Relaxed structures from a DFT study of interstitial H at the 30° Shockley partial in Ge (Fd-3m)

They can include metastable forms and reference structures, such as a clean host or a free molecule. Learned potentials proposed many of the starting structures, and made any amorphous part.

The defect in the perfect supercell (Ge576H, charge -3), relaxed in r2SCAN:
577
Lattice="20.8635 -19.6703 0 20.8635 19.6703 0 0 0 16.0607" pbc="T T T"
Ge 23.184 -16.391 -0.001
Ge 18.547 -13.114 -0.001
Ge 25.504 -13.111 -0.001
Ge 13.91 -9.836 -0.001
Ge 20.866 -9.836 -0.001
Ge 27.829 -9.832 -0.001
Ge 27.829 -7.372 -0.002
Ge 9.273 -6.557 -0.002
Ge 16.228 -6.558 -0.001
Ge 23.182 -6.557 0
Ge 30.15 -6.558 -0.001
Ge 11.592 -3.278 -0.002
Ge 18.547 -3.279 -0.001
Ge 25.504 -3.28 -0.001
Ge 32.462 -3.287 -0.001
Ge 32.46 -0.828 -0.002
Ge -0.001 -0.001 -0.002
Ge 20.865 0.001 -0.001
Ge 27.821 -0.001 0
Ge 34.777 -0.003 -0.001
Ge 23.183 3.28 -0.001
Ge 30.137 3.279 -0.001
Ge 37.092 3.277 -0.001
Ge 25.5 6.558 -0.002
Ge 32.456 6.556 -0.001
Ge 13.939 9.736 -0.001
Ge 27.818 9.836 -0.002
Ge 13.379 12.105 -0.001
Ge 17.357 12.323 1.938
Ge 19.707 -16.391 2.006
Ge 19.708 -13.934 2.006
Ge 26.662 -13.933 2.006
Ge 15.069 -13.114 2.007
Ge 22.025 -13.113 2.007
Ge 15.071 -10.657 2.005
Ge 22.028 -10.655 2.005
Ge 28.99 -10.652 2.008
Ge 10.433 -9.835 2.006
Ge 17.388 -9.836 2.007
Ge 24.345 -9.835 2.006
Ge 10.434 -7.377 2.004
Ge 17.388 -7.378 2.005
Ge 24.343 -7.377 2.005
Ge 31.288 -7.364 2.03
Ge 12.751 -6.557 2.006
Ge 19.705 -6.558 2.007
Ge 26.661 -6.559 2.007
Ge 5.796 -4.099 2.004
Ge 12.752 -4.099 2.005
Ge 19.708 -4.1 2.005
Ge 26.664 -4.1 2.006
Ge 33.631 -4.069 2.021
Ge 8.114 -3.279 2.006
Ge 15.07 -3.279 2.006
Ge 22.025 -3.279 2.006
Ge 28.982 -3.279 2.008
Ge 35.956 -3.279 1.986
Ge 1.16 -0.823 2.004
Ge 8.116 -0.821 2.005
Ge 15.071 -0.821 2.005
Ge 22.025 -0.82 2.005
Ge 28.981 -0.821 2.007
Ge 35.939 -0.824 2.005
Ge 3.476 -0.001 2.006
Ge 10.433 -0.001 2.007
Ge 17.388 0 2.006
Ge 24.343 0 2.006
Ge 31.298 -0.001 2.005
Ge 38.254 0.001 2.004
Ge 3.479 2.457 2.005
Ge 10.435 2.457 2.005
Ge 17.389 2.457 2.004
Ge 24.343 2.458 2.005
Ge 31.298 2.457 2.005
Ge 38.254 2.458 2.006
Ge 5.796 3.278 2.006
Ge 12.754 3.277 2.008
Ge 19.706 3.28 2.006
Ge 26.66 3.279 2.006
Ge 33.615 3.277 2.007
Ge 12.751 5.733 2.001
Ge 19.705 5.739 2.004
Ge 26.66 5.737 2.005
Ge 33.616 5.735 2.006
Ge 15.074 6.547 2.013
Ge 8.115 6.558 2.005
Ge 22.022 6.56 2.006
Ge 28.978 6.558 2.006
Ge 15.103 8.999 2.016
Ge 22.023 9.018 2.003
Ge 28.979 9.015 2.005
Ge 10.443 9.842 2.002
Ge 24.34 9.836 2.006
Ge 17.402 9.863 2.01
Ge 24.341 12.294 2.003
Ge 19.686 13.106 2.004
Ge 26.658 13.113 2.005
Ge 19.702 15.565 1.998
Ge 22.017 16.389 2.006
Ge 33.59 -6.51 2.094
Ge 20.866 -17.214 4.013
Ge 23.182 -16.393 4.014
Ge 16.23 -13.936 4.013
Ge 23.184 -13.935 4.014
Ge 18.547 -13.115 4.014
Ge 25.501 -13.113 4.015
Ge 11.593 -10.656 4.012
Ge 18.548 -10.657 4.013
Ge 25.503 -10.655 4.014
Ge 13.91 -9.836 4.014
Ge 20.866 -9.836 4.014
Ge 27.819 -9.833 4.013
Ge 13.911 -7.378 4.012
Ge 20.865 -7.378 4.013
Ge 27.802 -7.374 4.026
Ge 9.274 -6.557 4.013
Ge 16.227 -6.558 4.013
Ge 23.182 -6.557 4.014
Ge 30.11 -6.559 4.024
Ge 9.275 -4.099 4.012
Ge 16.23 -4.1 4.012
Ge 23.185 -4.099 4.013
Ge 30.136 -4.101 4.019
Ge 37.091 -4.104 4.007
Ge 4.636 -3.279 4.013
Ge 11.592 -3.279 4.014
Ge 18.547 -3.279 4.014
Ge 25.502 -3.279 4.014
Ge 32.452 -3.267 4.02
Ge 4.638 -0.821 4.012
Ge 11.594 -0.821 4.013
Ge 18.548 -0.821 4.012
Ge 25.503 -0.821 4.013
Ge 32.452 -0.813 4.019
Ge 39.41 -0.825 4.011
Ge 0 -0.002 4.013
Ge 6.955 0.001 4.013
Ge 13.912 -0.002 4.015
Ge 20.865 0.001 4.014
Ge 27.82 0.001 4.015
Ge 34.775 -0.003 4.013
Ge 6.958 2.459 4.012
Ge 13.913 2.455 4.013
Ge 20.865 2.459 4.012
Ge 27.82 2.459 4.013
Ge 34.775 2.455 4.013
Ge 9.275 3.28 4.013
Ge 16.232 3.272 4.017
Ge 23.183 3.28 4.013
Ge 30.138 3.279 4.013
Ge 37.092 3.277 4.014
Ge 9.278 5.739 4.011
Ge 16.232 5.728 4.016
Ge 23.183 5.738 4.011
Ge 30.138 5.736 4.012
Ge 11.596 6.559 4.012
Ge 18.546 6.561 4.013
Ge 25.5 6.558 4.013
Ge 32.456 6.556 4.014
Ge 11.593 9.017 4.01
Ge 18.551 9.021 4.01
Ge 25.501 9.016 4.012
Ge 13.912 9.84 4.005
Ge 20.868 9.838 4.016
Ge 27.819 9.836 4.013
Ge 13.934 12.303 4.035
Ge 20.863 12.297 4.006
Ge 27.82 12.294 4.011
Ge 16.254 13.107 3.997
Ge 23.181 13.112 4.014
Ge 23.182 15.571 4.011
Ge 18.545 16.387 4.01
Ge 19.705 -16.394 6.022
Ge 19.706 -13.936 6.021
Ge 26.664 -13.932 6.02
Ge 15.069 -13.114 6.022
Ge 22.023 -13.115 6.022
Ge 15.07 -10.657 6.02
Ge 22.025 -10.657 6.021
Ge 28.982 -10.652 6.02
Ge 10.433 -9.835 6.021
Ge 17.387 -9.836 6.022
Ge 24.341 -9.835 6.023
Ge 10.435 -7.377 6.019
Ge 17.387 -7.378 6.019
Ge 24.333 -7.377 6.026
Ge 31.293 -7.372 6.018
Ge 12.752 -6.557 6.021
Ge 19.703 -6.558 6.02
Ge 26.646 -6.556 6.03
Ge 33.616 -6.557 6.027
Ge 5.798 -4.098 6.019
Ge 12.753 -4.099 6.02
Ge 19.707 -4.1 6.02
Ge 26.66 -4.098 6.022
Ge 33.616 -4.098 6.02
Ge 8.115 -3.278 6.021
Ge 15.07 -3.28 6.022
Ge 22.024 -3.278 6.021
Ge 28.978 -3.275 6.023
Ge 35.935 -3.282 6.018
Ge 1.161 -0.822 6.02
Ge 8.117 -0.82 6.02
Ge 15.072 -0.822 6.021
Ge 22.025 -0.82 6.02
Ge 28.978 -0.817 6.023
Ge 35.933 -0.824 6.02
Ge 3.478 0 6.021
Ge 10.434 0.001 6.021
Ge 17.389 -0.003 6.023
Ge 24.342 0.001 6.021
Ge 31.294 0.007 6.026
Ge 38.25 -0.003 6.021
Ge 3.48 2.458 6.02
Ge 10.436 2.46 6.02
Ge 17.391 2.454 6.023
Ge 24.343 2.459 6.019
Ge 31.296 2.463 6.023
Ge 38.252 2.455 6.021
Ge 5.798 3.28 6.021
Ge 12.753 3.28 6.021
Ge 19.707 3.28 6.021
Ge 26.66 3.28 6.021
Ge 33.615 3.278 6.022
Ge 12.754 5.739 6.019
Ge 19.706 5.738 6.019
Ge 26.66 5.738 6.019
Ge 33.615 5.736 6.021
Ge 8.117 6.56 6.021
Ge 15.071 6.56 6.02
Ge 22.024 6.558 6.021
Ge 28.978 6.559 6.021
Ge 15.07 9.02 6.014
Ge 22.027 9.017 6.02
Ge 28.979 9.016 6.019
Ge 10.437 9.839 6.021
Ge 17.39 9.838 6.019
Ge 24.344 9.836 6.022
Ge 17.392 12.297 6.017
Ge 24.345 12.294 6.019
Ge 19.71 13.111 6.021
Ge 26.662 13.114 6.021
Ge 19.705 15.57 6.018
Ge 22.022 16.39 6.021
Ge 20.866 -17.214 8.028
Ge 23.183 -16.392 8.029
Ge 16.229 -13.936 8.028
Ge 23.185 -13.934 8.028
Ge 18.546 -13.115 8.03
Ge 25.502 -13.113 8.03
Ge 11.593 -10.656 8.028
Ge 18.547 -10.657 8.028
Ge 25.504 -10.654 8.028
Ge 13.911 -9.836 8.03
Ge 20.863 -9.836 8.03
Ge 27.821 -9.834 8.03
Ge 13.911 -7.378 8.028
Ge 20.857 -7.378 8.029
Ge 27.82 -7.375 8.028
Ge 9.276 -6.556 8.028
Ge 16.228 -6.558 8.029
Ge 23.17 -6.557 8.03
Ge 30.14 -6.558 8.03
Ge 9.275 -4.098 8.027
Ge 16.23 -4.101 8.028
Ge 23.183 -4.098 8.028
Ge 30.138 -4.098 8.028
Ge 37.091 -4.101 8.028
Ge 4.637 -3.278 8.028
Ge 11.592 -3.278 8.029
Ge 18.548 -3.281 8.029
Ge 25.5 -3.276 8.03
Ge 32.457 -3.279 8.029
Ge 4.639 -0.82 8.027
Ge 11.594 -0.82 8.027
Ge 18.55 -0.824 8.028
Ge 25.5 -0.818 8.028
Ge 32.456 -0.82 8.028
Ge 39.41 -0.824 8.028
Ge 0 -0.002 8.029
Ge 6.956 0.001 8.029
Ge 13.912 0 8.029
Ge 20.866 0 8.029
Ge 27.817 0.004 8.03
Ge 34.774 -0.002 8.03
Ge 6.958 2.459 8.028
Ge 13.913 2.458 8.027
Ge 20.866 2.458 8.027
Ge 27.819 2.461 8.028
Ge 34.774 2.456 8.028
Ge 9.276 3.281 8.029
Ge 16.23 3.28 8.029
Ge 23.184 3.279 8.029
Ge 30.135 3.284 8.03
Ge 37.092 3.276 8.03
Ge 9.277 5.739 8.028
Ge 16.229 5.74 8.027
Ge 23.183 5.737 8.027
Ge 30.137 5.741 8.028
Ge 11.595 6.56 8.029
Ge 18.547 6.559 8.028
Ge 25.501 6.558 8.029
Ge 32.456 6.557 8.03
Ge 11.595 9.019 8.028
Ge 18.546 9.017 8.027
Ge 25.504 9.016 8.027
Ge 13.914 9.836 8.029
Ge 20.865 9.836 8.028
Ge 27.821 9.836 8.029
Ge 13.909 12.295 8.028
Ge 20.87 12.294 8.027
Ge 27.823 12.294 8.027
Ge 16.23 13.111 8.029
Ge 23.187 13.113 8.028
Ge 23.184 15.571 8.027
Ge 18.546 16.388 8.029
Ge 19.705 -16.394 10.037
Ge 19.707 -13.936 10.036
Ge 26.664 -13.932 10.036
Ge 15.069 -13.114 10.037
Ge 22.023 -13.115 10.037
Ge 15.07 -10.657 10.036
Ge 22.025 -10.656 10.036
Ge 28.982 -10.652 10.037
Ge 10.433 -9.835 10.037
Ge 17.387 -9.836 10.038
Ge 24.341 -9.835 10.037
Ge 10.434 -7.377 10.035
Ge 17.386 -7.378 10.037
Ge 24.333 -7.377 10.032
Ge 31.293 -7.372 10.039
Ge 12.751 -6.557 10.037
Ge 19.702 -6.558 10.039
Ge 26.647 -6.556 10.03
Ge 33.616 -6.557 10.032
Ge 5.798 -4.098 10.035
Ge 12.752 -4.099 10.035
Ge 19.707 -4.1 10.037
Ge 26.661 -4.098 10.035
Ge 33.616 -4.098 10.036
Ge 8.115 -3.278 10.036
Ge 15.07 -3.28 10.036
Ge 22.024 -3.278 10.038
Ge 28.979 -3.275 10.037
Ge 35.935 -3.282 10.041
Ge 1.161 -0.822 10.036
Ge 8.117 -0.82 10.035
Ge 15.072 -0.822 10.034
Ge 22.025 -0.82 10.036
Ge 28.978 -0.817 10.034
Ge 35.933 -0.824 10.037
Ge 3.478 0 10.036
Ge 10.434 0.001 10.036
Ge 17.389 -0.003 10.035
Ge 24.342 0.001 10.038
Ge 31.294 0.007 10.034
Ge 38.251 -0.003 10.038
Ge 3.481 2.458 10.036
Ge 10.436 2.459 10.035
Ge 17.391 2.454 10.032
Ge 24.343 2.459 10.036
Ge 31.296 2.463 10.034
Ge 38.252 2.455 10.036
Ge 5.798 3.28 10.037
Ge 12.753 3.28 10.036
Ge 19.707 3.28 10.036
Ge 26.66 3.28 10.038
Ge 33.615 3.278 10.038
Ge 12.754 5.738 10.036
Ge 19.706 5.738 10.036
Ge 26.66 5.738 10.036
Ge 33.615 5.735 10.036
Ge 8.118 6.56 10.038
Ge 15.071 6.56 10.037
Ge 22.024 6.558 10.036
Ge 28.977 6.559 10.038
Ge 15.07 9.02 10.041
Ge 22.027 9.016 10.034
Ge 28.979 9.016 10.036
Ge 10.437 9.839 10.038
Ge 17.39 9.838 10.038
Ge 24.343 9.837 10.035
Ge 17.393 12.296 10.038
Ge 24.346 12.294 10.035
Ge 19.711 13.112 10.035
Ge 26.662 13.114 10.035
Ge 19.706 15.57 10.037
Ge 22.023 16.39 10.037
Ge 20.866 -17.214 12.044
Ge 23.182 -16.393 12.044
Ge 16.23 -13.936 12.043
Ge 23.184 -13.935 12.043
Ge 18.547 -13.115 12.045
Ge 25.501 -13.113 12.045
Ge 11.593 -10.656 12.043
Ge 18.548 -10.657 12.044
Ge 25.504 -10.655 12.043
Ge 13.91 -9.836 12.045
Ge 20.866 -9.836 12.046
Ge 27.82 -9.833 12.046
Ge 13.91 -7.378 12.044
Ge 20.865 -7.378 12.044
Ge 27.802 -7.374 12.032
Ge 9.274 -6.557 12.044
Ge 16.227 -6.558 12.045
Ge 23.182 -6.557 12.046
Ge 30.112 -6.559 12.037
Ge 9.275 -4.099 12.042
Ge 16.23 -4.1 12.043
Ge 23.185 -4.099 12.044
Ge 30.136 -4.101 12.039
Ge 37.091 -4.104 12.049
Ge 4.636 -3.279 12.044
Ge 11.592 -3.279 12.044
Ge 18.547 -3.279 12.045
Ge 25.502 -3.279 12.046
Ge 32.452 -3.267 12.04
Ge 4.639 -0.821 12.043
Ge 11.594 -0.822 12.042
Ge 18.548 -0.821 12.043
Ge 25.503 -0.821 12.044
Ge 32.453 -0.813 12.038
Ge 39.411 -0.824 12.045
Ge 0 -0.002 12.045
Ge 6.956 0.001 12.044
Ge 13.911 -0.002 12.043
Ge 20.865 0.001 12.045
Ge 27.82 0.001 12.045
Ge 34.775 -0.003 12.048
Ge 6.958 2.459 12.043
Ge 13.913 2.455 12.041
Ge 20.865 2.459 12.043
Ge 27.82 2.459 12.044
Ge 34.775 2.455 12.044
Ge 9.275 3.28 12.044
Ge 16.232 3.272 12.04
Ge 23.183 3.28 12.045
Ge 30.138 3.279 12.046
Ge 37.092 3.277 12.045
Ge 9.278 5.739 12.045
Ge 16.232 5.728 12.039
Ge 23.183 5.738 12.043
Ge 30.138 5.737 12.044
Ge 11.597 6.559 12.046
Ge 18.546 6.561 12.044
Ge 25.5 6.558 12.044
Ge 32.455 6.556 12.045
Ge 11.593 9.017 12.046
Ge 18.551 9.021 12.045
Ge 25.501 9.016 12.043
Ge 20.868 9.838 12.041
Ge 27.819 9.836 12.044
Ge 13.935 12.304 12.021
Ge 20.864 12.296 12.048
Ge 27.82 12.294 12.043
Ge 23.182 13.113 12.042
Ge 23.182 15.571 12.044
Ge 18.545 16.387 12.048
Ge 13.912 9.841 12.052
Ge 16.255 13.107 12.06
Ge 28.99 -10.653 14.049
Ge 31.29 -7.364 14.028
Ge 33.592 -6.509 13.966
Ge 33.632 -4.069 14.035
Ge 8.116 -0.821 14.05
Ge 10.435 2.457 14.05
Ge 12.754 3.277 14.049
Ge 15.074 6.547 14.044
Ge 15.103 9 14.039
Ge 17.402 9.862 14.047
Ge 19.707 -16.391 14.053
Ge 19.708 -13.934 14.051
Ge 26.663 -13.934 14.05
Ge 15.069 -13.114 14.053
Ge 22.025 -13.113 14.053
Ge 15.07 -10.657 14.051
Ge 22.028 -10.655 14.052
Ge 10.433 -9.835 14.052
Ge 17.388 -9.836 14.053
Ge 24.345 -9.835 14.054
Ge 10.434 -7.377 14.051
Ge 17.388 -7.378 14.051
Ge 24.343 -7.376 14.052
Ge 12.75 -6.557 14.052
Ge 19.705 -6.558 14.053
Ge 26.661 -6.558 14.053
Ge 5.796 -4.099 14.05
Ge 12.752 -4.099 14.05
Ge 19.707 -4.1 14.051
Ge 26.664 -4.1 14.051
Ge 8.114 -3.279 14.051
Ge 15.069 -3.279 14.052
Ge 22.025 -3.279 14.053
Ge 28.982 -3.279 14.052
Ge 35.957 -3.278 14.073
Ge 1.16 -0.823 14.051
Ge 15.071 -0.821 14.05
Ge 22.025 -0.82 14.051
Ge 28.981 -0.821 14.051
Ge 35.94 -0.823 14.053
Ge 3.477 -0.001 14.051
Ge 10.433 -0.001 14.051
Ge 17.388 -0.001 14.052
Ge 24.343 0 14.053
Ge 31.298 -0.001 14.055
Ge 38.254 0.002 14.055
Ge 3.48 2.457 14.051
Ge 17.389 2.457 14.05
Ge 24.343 2.458 14.051
Ge 31.298 2.457 14.052
Ge 38.254 2.458 14.051
Ge 5.796 3.278 14.052
Ge 19.706 3.281 14.051
Ge 26.66 3.279 14.053
Ge 33.615 3.277 14.053
Ge 12.751 5.733 14.054
Ge 19.705 5.739 14.051
Ge 26.66 5.737 14.051
Ge 33.616 5.735 14.051
Ge 8.116 6.558 14.054
Ge 22.022 6.56 14.051
Ge 28.977 6.558 14.052
Ge 22.023 9.018 14.051
Ge 28.979 9.015 14.05
Ge 10.444 9.842 14.057
Ge 24.34 9.836 14.052
Ge 17.357 12.323 14.118
Ge 24.341 12.294 14.05
Ge 19.687 13.106 14.051
Ge 26.658 13.113 14.051
Ge 19.702 15.565 14.056
Ge 22.018 16.389 14.052
Ge 20.868 -17.213 16.059
Ge 16.23 -13.936 16.059
Ge 23.187 -13.933 16.059
Ge 11.593 -10.656 16.058
Ge 18.548 -10.657 16.059
Ge 25.511 -10.652 16.059
H 32.681 -8.122 16.057
Ge 13.911 -7.378 16.058
Ge 20.865 -7.378 16.059
Ge 37.1 -4.179 16.059
Ge 9.274 -4.099 16.058
Ge 16.23 -4.1 16.058
Ge 23.186 -4.099 16.059
Ge 30.139 -4.102 16.059
Ge 4.633 -3.282 16.059
Ge 4.635 -0.825 16.058
Ge 11.593 -0.821 16.058
Ge 18.549 -0.822 16.058
Ge 25.503 -0.821 16.059
Ge 39.412 -0.828 16.059
Ge 6.951 -0.006 16.059
Ge 13.911 0 16.059
Ge 6.951 2.449 16.058
Ge 13.912 2.458 16.058
Ge 20.865 2.459 16.058
Ge 27.82 2.457 16.059
Ge 34.775 2.455 16.059
Ge 9.266 3.265 16.059
Ge 16.229 3.279 16.059
Ge 9.266 5.717 16.059
Ge 16.231 5.736 16.058
Ge 23.182 5.738 16.058
Ge 30.138 5.737 16.058
Ge 11.573 6.538 16.059
Ge 18.546 6.563 16.059
Ge 11.599 8.988 16.059
Ge 18.543 9.021 16.058
Ge 25.501 9.016 16.058
Ge 20.861 9.839 16.059
Ge 20.857 12.298 16.057
Ge 27.819 12.294 16.058
Ge 15.985 13.027 16.059
Ge 23.176 13.111 16.059
Ge 23.18 15.569 16.058
Ge 18.528 16.383 16.059
